Relaxed structures from a DFT study of SiMe4 adsorbed on fluorinated monoclinic HfO2(-111), with 18.3 F per nm²

They can include metastable forms and reference structures, such as a clean host or a free molecule. Learned potentials proposed many of the starting structures, and made any amorphous part.

A slab (C4F48H12Hf36O48Si), relaxed in r2SCAN+rVV10 with the first 48 atoms held:
149
Lattice="11.8704 0 0 -4.9449 11.0328 0 0 0 32" pbc="T T F"
F 9.338 1.95 5.002
F 3.736 5.632 5
F -1.868 9.308 5
F 0.893 5.012 5.549
F 6.496 1.331 5.55
F 7.156 8.689 5.55
F 2.478 2.905 5.79
F 8.741 6.584 5.793
F 3.136 10.257 5.793
F -0.059 2.375 5.91
F 6.208 6.051 5.912
F 0.603 9.726 5.913
F 7.902 3.656 6.112
F 2.297 7.333 6.113
F -3.308 11.009 6.113
F 10.588 0.273 6.436
F 4.982 3.952 6.436
F -0.624 7.63 6.437
O 4.238 0.622 6.831
Hf 9.644 2.478 6.787
O -1.368 4.301 6.831
Hf 4.039 6.155 6.787
O 4.898 7.978 6.832
Hf -1.566 9.832 6.787
Hf 6.326 0.195 7.047
Hf 0.721 3.875 7.045
Hf 6.986 7.552 7.046
Hf 3.796 2.488 7.232
Hf -1.809 6.166 7.234
Hf 4.457 9.844 7.234
F 8.348 0.873 7.5
F 2.743 4.551 7.499
F -2.862 8.229 7.502
Hf 0.484 0.349 7.714
Hf 6.749 4.027 7.713
Hf 1.143 7.705 7.713
F 1.806 2.053 7.871
O 5.873 2.157 7.941
F 8.072 5.729 7.873
O 0.267 5.835 7.941
F 2.467 9.407 7.875
O 6.533 9.512 7.942
O -0.677 2.062 8.205
O 5.588 5.74 8.205
O -0.017 9.419 8.206
O 8.494 3.226 8.455
O 2.889 6.904 8.455
O -2.716 10.583 8.455
O 3.809 2.913 9.173
O -1.792 6.592 9.169
O 4.473 10.264 9.177
O 6.605 0.21 9.492
O 0.998 3.883 9.486
O 7.263 7.554 9.48
O 0.209 0.25 9.818
O 6.48 3.926 9.817
O 0.871 7.608 9.816
Hf 5.485 1.983 10.107
Hf -0.095 5.65 10.088
Hf 6.169 9.325 10.095
O 4.205 0.421 10.263
Hf -0.291 2.314 10.298
O -1.399 4.099 10.258
Hf 5.97 5.986 10.293
O 4.876 7.774 10.274
Hf 0.372 9.674 10.306
O 9.625 1.681 10.537
Hf 8.536 3.474 10.498
O 4.021 5.367 10.517
Hf 2.923 7.151 10.513
Hf -2.68 10.825 10.517
O -1.57 9.039 10.55
Hf 8.351 0.113 10.716
Hf 2.752 3.81 10.732
Hf -2.861 7.481 10.713
O 1.76 1.852 10.982
O 8.026 5.524 10.989
O 2.419 9.207 10.991
O 1.637 5.586 11.344
O -3.959 9.252 11.331
O 7.241 1.902 11.357
O -1.178 6.528 11.633
O 4.444 2.883 11.654
O 5.097 10.206 11.656
O -0.267 2.583 12.343
O 5.983 6.178 12.35
O 0.431 9.982 12.358
O 2.638 0.048 12.609
O 8.88 3.696 12.603
O 3.305 7.408 12.591
O -3.241 7.281 12.849
F 0.17 0.068 12.907
O 2.346 3.628 12.864
F 0.802 7.436 12.921
O 3.053 10.958 12.869
Hf 1.477 1.766 13.07
F 6.418 3.692 13.117
Hf 7.736 5.428 13.086
Hf 2.149 9.109 13.1
F -0.127 4.9 13.32
F 6.181 8.533 13.292
F 5.476 1.319 13.412
Hf 7.606 1.905 13.605
Hf -1.181 6.961 13.569
Hf 5.146 10.623 13.601
Hf 4.382 3.309 13.655
Hf 1.895 5.61 13.746
Hf -3.655 9.252 13.745
O 9.649 1.472 13.898
O -1.56 8.845 13.901
O 3.953 5.208 13.953
Hf 4.848 6.994 14.034
Hf -1.411 3.315 14.056
Hf -0.74 10.691 14.054
F 3.184 1.805 14.384
F -2.36 5.474 14.368
F 3.946 9.146 14.352
F 0.319 2.117 14.687
F 6.612 5.866 14.693
F 1.011 9.513 14.704
F 8.329 3.342 14.895
F 2.639 7.143 14.871
F -2.838 10.697 14.929
F 0.144 6.557 15.009
F 6.575 10.145 14.953
F 7.211 0.932 15.183
F 1.734 4.459 15.242
F 8.125 8.075 15.233
F 5.372 3.106 15.285
F 5.112 7.481 15.84
F 4.5 0.139 15.853
F -1.104 3.797 15.853
H 9.003 0.029 16.025
H 10.463 0.731 16.787
C 9.639 0.025 16.918
H 5.109 10.058 17.052
H 7.294 2.406 17.32
H 1.508 10.532 17.455
H 8.83 2.955 18.003
C 7.977 2.289 18.163
Si 8.522 0.513 18.362
H 2.416 9.351 18.412
C 2.105 10.397 18.36
H 7.454 2.633 19.059
H 1.45 10.589 19.214
C 9.518 0.318 19.933
H 10.397 0.967 19.929
H 4.919 10.323 20.06
H 8.92 0.578 20.809

A slab (C4F48H12Hf36O48Si), relaxed in r2SCAN+rVV10 with the first 48 atoms held:
149
Lattice="11.8704 0 0 -4.9449 11.0328 0 0 0 32" pbc="T T F"
F 9.338 1.95 5.002
F 3.736 5.632 5
F -1.868 9.308 5
F 0.893 5.012 5.549
F 6.496 1.331 5.55
F 7.156 8.689 5.55
F 2.478 2.905 5.79
F 8.741 6.584 5.793
F 3.136 10.257 5.793
F -0.059 2.375 5.91
F 6.208 6.051 5.912
F 0.603 9.726 5.913
F 7.902 3.656 6.112
F 2.297 7.333 6.113
F -3.308 11.009 6.113
F 10.588 0.273 6.436
F 4.982 3.952 6.436
F -0.624 7.63 6.437
O 4.238 0.622 6.831
Hf 9.644 2.478 6.787
O -1.368 4.301 6.831
Hf 4.039 6.155 6.787
O 4.898 7.978 6.832
Hf -1.566 9.832 6.787
Hf 6.326 0.195 7.047
Hf 0.721 3.875 7.045
Hf 6.986 7.552 7.046
Hf 3.796 2.488 7.232
Hf -1.809 6.166 7.234
Hf 4.457 9.844 7.234
F 8.348 0.873 7.5
F 2.743 4.551 7.499
F -2.862 8.229 7.502
Hf 0.484 0.349 7.714
Hf 6.749 4.027 7.713
Hf 1.143 7.705 7.713
F 1.806 2.053 7.871
O 5.873 2.157 7.941
F 8.072 5.729 7.873
O 0.267 5.835 7.941
F 2.467 9.407 7.875
O 6.533 9.512 7.942
O -0.677 2.062 8.205
O 5.588 5.74 8.205
O -0.017 9.419 8.206
O 8.494 3.226 8.455
O 2.889 6.904 8.455
O -2.716 10.583 8.455
O 3.811 2.912 9.169
O -1.794 6.593 9.17
O 4.473 10.267 9.177
O 6.605 0.204 9.487
O 0.994 3.879 9.475
O 7.26 7.56 9.481
O 0.21 0.25 9.817
O 6.477 3.926 9.816
O 0.871 7.608 9.815
Hf 5.5 1.974 10.09
Hf -0.101 5.65 10.087
Hf 6.164 9.328 10.097
O 4.21 0.42 10.267
Hf -0.293 2.312 10.296
O -1.397 4.098 10.259
Hf 5.972 5.989 10.296
O 4.872 7.775 10.276
Hf 0.37 9.667 10.3
O 9.63 1.684 10.537
Hf 8.532 3.473 10.508
O 4.024 5.362 10.529
Hf 2.923 7.147 10.512
O -1.576 9.04 10.539
Hf -2.68 10.826 10.515
Hf 8.348 0.125 10.725
Hf 2.737 3.81 10.713
Hf -2.865 7.485 10.715
O 1.759 1.853 10.985
O 8.023 5.53 10.984
O 2.424 9.203 10.99
O 7.245 1.9 11.347
O 1.636 5.581 11.329
O -3.962 9.258 11.335
O 4.428 2.87 11.633
O -1.174 6.535 11.636
O 5.093 10.217 11.659
O -0.261 2.57 12.349
O 5.996 6.215 12.352
O 0.408 9.92 12.353
O 2.651 0.056 12.607
O 8.915 3.731 12.596
O 3.302 7.389 12.607
F 0.17 0.069 12.918
O 2.363 3.629 12.853
F 6.431 3.725 12.938
O -3.237 7.289 12.851
F 0.824 7.407 12.937
O 3.03 10.966 12.864
Hf 1.489 1.765 13.081
Hf 7.752 5.434 13.086
Hf 2.152 9.108 13.089
F 5.474 1.237 13.305
F -0.111 4.896 13.323
F 6.166 8.549 13.299
Hf 4.432 3.291 13.577
Hf -1.165 6.958 13.573
Hf 5.124 10.64 13.6
Hf 7.521 1.907 13.704
Hf 1.915 5.587 13.759
Hf -3.679 9.251 13.757
O 9.602 1.482 13.926
O -1.584 8.832 13.94
Hf -1.417 3.305 14.031
O 3.996 5.16 13.976
Hf 4.856 6.98 14.035
Hf -0.745 10.662 14.039
F 3.235 1.836 14.383
F -2.353 5.493 14.379
F 3.93 9.159 14.36
F 0.325 2.111 14.688
F 6.603 5.807 14.692
F 1 9.474 14.696
F 8.3 3.38 14.884
F 2.701 7.077 14.91
F -2.854 10.723 14.915
F 5.732 2.904 15.026
F 0.162 6.548 15.017
F 6.541 10.166 14.964
F 7.259 0.785 15.204
F 1.742 4.436 15.25
F 8.072 8.078 15.24
F 4.523 0.159 15.823
F -1.123 3.786 15.834
F 5.174 7.51 15.821
H 9.089 0.006 16.154
H 10.495 0.871 16.841
C 9.713 0.136 17.046
H 7.274 2.46 17.269
H 5.246 10.212 17.267
H 1.597 10.585 17.595
H 8.792 3.111 17.898
C 7.965 2.43 18.114
Si 8.571 0.691 18.441
C 2.181 10.54 18.517
H 2.516 9.509 18.657
H 7.433 2.82 18.985
H 1.509 10.785 19.343
C 9.548 0.651 20.036
H 10.407 1.325 19.991
H 4.979 10.681 20.249
H 8.93 0.96 20.883

A slab (C4F48H12Hf36O48Si), relaxed in r2SCAN+rVV10 with the first 48 atoms held:
149
Lattice="11.8704 0 0 -4.9449 11.0328 0 0 0 32" pbc="T T F"
F 9.338 1.95 5.002
F 3.736 5.632 5
F -1.868 9.308 5
F 0.893 5.012 5.549
F 6.496 1.331 5.55
F 7.156 8.689 5.55
F 2.478 2.905 5.79
F 8.741 6.584 5.793
F 3.136 10.257 5.793
F -0.059 2.375 5.91
F 6.208 6.051 5.912
F 0.603 9.726 5.913
F 7.902 3.656 6.112
F 2.297 7.333 6.113
F -3.308 11.009 6.113
F 10.588 0.273 6.436
F 4.982 3.952 6.436
F -0.624 7.63 6.437
O 4.238 0.622 6.831
Hf 9.644 2.478 6.787
O -1.368 4.301 6.831
Hf 4.039 6.155 6.787
O 4.898 7.978 6.832
Hf -1.566 9.832 6.787
Hf 6.326 0.195 7.047
Hf 0.721 3.875 7.045
Hf 6.986 7.552 7.046
Hf 3.796 2.488 7.232
Hf -1.809 6.166 7.234
Hf 4.457 9.844 7.234
F 8.348 0.873 7.5
F 2.743 4.551 7.499
F -2.862 8.229 7.502
Hf 0.484 0.349 7.714
Hf 6.749 4.027 7.713
Hf 1.143 7.705 7.713
F 1.806 2.053 7.871
O 5.873 2.157 7.941
F 8.072 5.729 7.873
O 0.267 5.835 7.941
F 2.467 9.407 7.875
O 6.533 9.512 7.942
O -0.677 2.062 8.205
O 5.588 5.74 8.205
O -0.017 9.419 8.206
O 8.494 3.226 8.455
O 2.889 6.904 8.455
O -2.716 10.583 8.455
O 3.811 2.912 9.169
O -1.794 6.593 9.17
O 4.473 10.267 9.177
O 6.605 0.205 9.487
O 0.995 3.879 9.475
O 7.26 7.56 9.481
O 0.211 0.25 9.817
O 6.477 3.926 9.816
O 0.871 7.608 9.815
Hf 5.5 1.974 10.09
Hf -0.101 5.65 10.087
Hf 6.164 9.328 10.096
O 4.211 0.42 10.267
Hf -0.293 2.312 10.296
O -1.396 4.098 10.259
Hf 5.972 5.989 10.296
O 4.872 7.775 10.276
Hf 0.37 9.667 10.3
O 9.63 1.684 10.537
Hf 8.532 3.473 10.508
O 4.024 5.362 10.529
Hf 2.923 7.147 10.512
O -1.576 9.04 10.539
Hf -2.68 10.826 10.515
Hf 8.348 0.125 10.725
Hf 2.737 3.811 10.713
Hf -2.865 7.485 10.715
O 1.759 1.853 10.985
O 8.023 5.53 10.983
O 2.424 9.203 10.99
O 7.245 1.901 11.347
O 1.636 5.581 11.329
O -3.962 9.258 11.335
O 4.428 2.87 11.633
O -1.174 6.536 11.636
O 5.093 10.217 11.659
O -0.261 2.57 12.348
O 5.996 6.215 12.352
O 0.407 9.919 12.354
O 2.651 0.056 12.607
O 8.916 3.732 12.595
O 3.303 7.39 12.607
F 0.17 0.069 12.918
O 2.363 3.629 12.853
F 6.432 3.726 12.938
O -3.237 7.29 12.851
F 0.825 7.407 12.937
O 3.03 10.966 12.864
Hf 1.49 1.765 13.081
Hf 7.752 5.434 13.086
Hf 2.152 9.109 13.089
F 5.475 1.236 13.306
F -0.11 4.897 13.322
F 6.166 8.549 13.299
Hf 4.433 3.291 13.576
Hf -1.165 6.958 13.573
Hf 5.124 10.641 13.599
Hf 7.52 1.907 13.706
Hf 1.915 5.587 13.759
Hf -3.679 9.251 13.757
O 9.602 1.482 13.924
O -1.585 8.832 13.941
Hf -1.417 3.305 14.03
O 3.997 5.16 13.976
Hf 4.856 6.98 14.035
Hf -0.746 10.662 14.04
F 3.236 1.836 14.383
F -2.352 5.493 14.379
F 3.93 9.161 14.361
F 0.326 2.111 14.687
F 6.603 5.807 14.692
F 1 9.475 14.696
F 8.3 3.382 14.882
F 2.701 7.077 14.91
F -2.855 10.724 14.915
F 5.734 2.903 15.025
F 0.162 6.548 15.017
F 6.539 10.166 14.965
F 7.263 0.784 15.206
F 1.742 4.436 15.25
F 8.071 8.078 15.24
F 4.524 0.159 15.823
F -1.123 3.786 15.834
F 5.175 7.51 15.82
H 9.101 0.017 16.171
H 10.503 0.919 16.818
C 9.732 0.181 17.052
H 7.284 2.502 17.257
H 5.279 10.27 17.293
H 1.623 10.63 17.646
H 8.805 3.172 17.859
C 7.984 2.49 18.095
Si 8.602 0.76 18.447
C 2.218 10.607 18.563
H 2.556 9.58 18.722
H 7.459 2.892 18.965
H 1.554 10.868 19.39
C 9.598 0.755 20.031
H 10.452 1.434 19.963
H 5.038 10.792 20.258
H 8.989 1.077 20.879

A slab (C4F48H12Hf36O48Si), relaxed in r2SCAN+rVV10 with the first 48 atoms held:
149
Lattice="11.8704 0 0 -4.9449 11.0328 0 0 0 32" pbc="T T F"
F 9.338 1.95 5.002
F 3.736 5.632 5
F -1.868 9.308 5
F 0.893 5.012 5.549
F 6.496 1.331 5.55
F 7.156 8.689 5.55
F 2.478 2.905 5.79
F 8.741 6.584 5.793
F 3.136 10.257 5.793
F -0.059 2.375 5.91
F 6.208 6.051 5.912
F 0.603 9.726 5.913
F 7.902 3.656 6.112
F 2.297 7.333 6.113
F -3.308 11.009 6.113
F 10.588 0.273 6.436
F 4.982 3.952 6.436
F -0.624 7.63 6.437
O 4.238 0.622 6.831
Hf 9.644 2.478 6.787
O -1.368 4.301 6.831
Hf 4.039 6.155 6.787
O 4.898 7.978 6.832
Hf -1.566 9.832 6.787
Hf 6.326 0.195 7.047
Hf 0.721 3.875 7.045
Hf 6.986 7.552 7.046
Hf 3.796 2.488 7.232
Hf -1.809 6.166 7.234
Hf 4.457 9.844 7.234
F 8.348 0.873 7.5
F 2.743 4.551 7.499
F -2.862 8.229 7.502
Hf 0.484 0.349 7.714
Hf 6.749 4.027 7.713
Hf 1.143 7.705 7.713
F 1.806 2.053 7.871
O 5.873 2.157 7.941
F 8.072 5.729 7.873
O 0.267 5.835 7.941
F 2.467 9.407 7.875
O 6.533 9.512 7.942
O -0.677 2.062 8.205
O 5.588 5.74 8.205
O -0.017 9.419 8.206
O 8.494 3.226 8.455
O 2.889 6.904 8.455
O -2.716 10.583 8.455
O 3.809 2.913 9.173
O -1.792 6.592 9.17
O 4.473 10.264 9.176
O 6.605 0.21 9.492
O 0.998 3.883 9.486
O 7.263 7.554 9.48
O 0.209 0.25 9.818
O 6.48 3.926 9.817
O 0.871 7.608 9.816
Hf 5.485 1.983 10.107
Hf -0.095 5.65 10.088
Hf 6.17 9.325 10.095
O 4.205 0.421 10.263
Hf -0.291 2.314 10.298
O -1.399 4.099 10.258
Hf 5.97 5.986 10.293
O 4.876 7.774 10.273
Hf 0.372 9.674 10.306
O 9.625 1.682 10.537
Hf 8.536 3.474 10.498
O 4.021 5.367 10.518
Hf 2.923 7.151 10.513
Hf -2.679 10.825 10.517
O -1.57 9.039 10.55
Hf 8.351 0.113 10.715
Hf 2.752 3.81 10.732
Hf -2.861 7.481 10.713
O 1.76 1.851 10.982
O 8.026 5.524 10.989
O 2.419 9.207 10.991
O 1.638 5.587 11.344
O -3.959 9.252 11.331
O 7.24 1.902 11.357
O -1.177 6.529 11.633
O 4.444 2.883 11.654
O 5.098 10.206 11.655
O -0.267 2.582 12.343
O 5.984 6.179 12.35
O 0.431 9.982 12.358
O 2.638 0.048 12.609
O 8.881 3.697 12.601
O 3.307 7.411 12.591
O -3.241 7.282 12.85
F 0.17 0.067 12.908
O 2.346 3.627 12.864
F 0.803 7.436 12.922
O 3.053 10.958 12.869
Hf 1.477 1.765 13.07
F 6.418 3.691 13.116
Hf 7.736 5.428 13.086
Hf 2.149 9.109 13.101
F -0.126 4.899 13.32
F 6.18 8.534 13.291
F 5.477 1.319 13.413
Hf 7.606 1.905 13.606
Hf -1.18 6.962 13.569
Hf 5.145 10.624 13.599
Hf 4.382 3.309 13.654
Hf 1.895 5.609 13.747
Hf -3.656 9.252 13.746
O 9.649 1.473 13.897
O -1.561 8.845 13.903
O 3.953 5.209 13.952
Hf 4.848 6.994 14.033
Hf -1.411 3.315 14.054
Hf -0.74 10.691 14.054
F 3.185 1.805 14.384
F -2.359 5.474 14.368
F 3.945 9.151 14.356
F 0.32 2.118 14.686
F 6.612 5.865 14.693
F 1.011 9.513 14.704
F 8.329 3.345 14.892
F 2.639 7.143 14.87
F -2.841 10.698 14.929
F 0.144 6.556 15.009
F 6.571 10.143 14.954
F 7.213 0.933 15.184
F 1.734 4.459 15.242
F 8.123 8.075 15.233
F 5.373 3.106 15.285
F 5.112 7.481 15.84
F 4.499 0.138 15.854
F -1.104 3.797 15.852
H 9.004 0.045 16.047
H 10.481 0.777 16.751
C 9.655 0.082 16.928
H 5.125 10.12 17.1
H 7.331 2.506 17.291
H 1.533 10.644 17.546
H 8.89 3.067 17.909
C 8.038 2.414 18.118
Si 8.572 0.642 18.372
C 2.141 10.546 18.449
H 2.438 9.499 18.548
H 7.544 2.795 19.016
H 1.502 10.79 19.302
C 9.6 0.501 19.929
H 10.484 1.142 19.879
H 4.996 10.509 20.092
H 9.024 0.803 20.807
